Relaxed crystal structures

Pb3Se2Cl2 (C2/m), relaxed in r2SCAN+rVV10:
{"group": "C2/m", "cell": {"a": 14.287, "b": 4.344, "c": 6.885, "beta": 93.61}, "sites": [["Pb", "2a", 0, 0, 0], ["Pb", "4i", 0.2624, 0, 0.7446], ["Se", "4i", 0.3627, 0, 0.1171], ["Cl", "4i", 0.1064, 0, 0.3697]]}

PbTiSe3 (Pnma), relaxed in r2SCAN+rVV10:
{"group": "Pnma", "cell": {"a": 9.179, "b": 3.764, "c": 14.231}, "sites": [["Ti", "4c", 0.1604, 0.25, 0.05], ["Pb", "4c", 0.4795, 0.75, 0.1698], ["Se", "4c", 0.985, 0.75, 0.1041], ["Se", "4c", 0.3259, 0.75, 0.9879], ["Se", "4c", 0.2591, 0.25, 0.2154]]}

PbSnSe3 (Pnma), relaxed in r2SCAN+rVV10:
{"group": "Pnma", "cell": {"a": 9.18, "b": 3.979, "c": 14.706}, "sites": [["Sn", "4c", 0.1665, 0.25, 0.0535], ["Pb", "4c", 0.4996, 0.75, 0.1699], ["Se", "4c", 0.9789, 0.75, 0.1079], ["Se", "4c", 0.3425, 0.75, 0.992], ["Se", "4c", 0.2856, 0.25, 0.2165]]}

Pb5Se4Cl2 (C2/m), relaxed in r2SCAN+rVV10:
{"group": "C2/m", "cell": {"a": 22.385, "b": 4.328, "c": 7.418, "beta": 109.59}, "sites": [["Pb", "2a", 0, 0, 0], ["Pb", "4i", 0.1619, 0, 0.833], ["Pb", "4i", 0.3343, 0, 0.6826], ["Se", "4i", 0.4174, 0, 0.0847], ["Se", "4i", 0.2456, 0, 0.2372], ["Cl", "4i", 0.0827, 0, 0.3989]]}

PbSnSe3 (P21/m), relaxed in r2SCAN+rVV10:
{"group": "P2_1/m", "cell": {"a": 9.82, "b": 3.974, "c": 7.525, "beta": 92.38}, "sites": [["Sn", "2e", 0.1541, 0.25, 0.0919], ["Pb", "2e", 0.4876, 0.75, 0.2625], ["Se", "2e", -0.0054, 0.75, 0.2194], ["Se", "2e", 0.3091, 0.75, 0.9445], ["Se", "2e", 0.3068, 0.25, 0.3963]]}

PbSnSe3 (Pnma), relaxed in r2SCAN+rVV10:
{"group": "Pnma", "cell": {"a": 7.598, "b": 10.146, "c": 6.844}, "sites": [["Pb", "4c", 0.1025, 0.25, 0.9598], ["Sn", "4b", 0, 0, 0.5], ["Se", "4c", 0.4632, 0.25, 0.1337], ["Se", "8d", 0.3173, 0.0546, 0.6684]]}
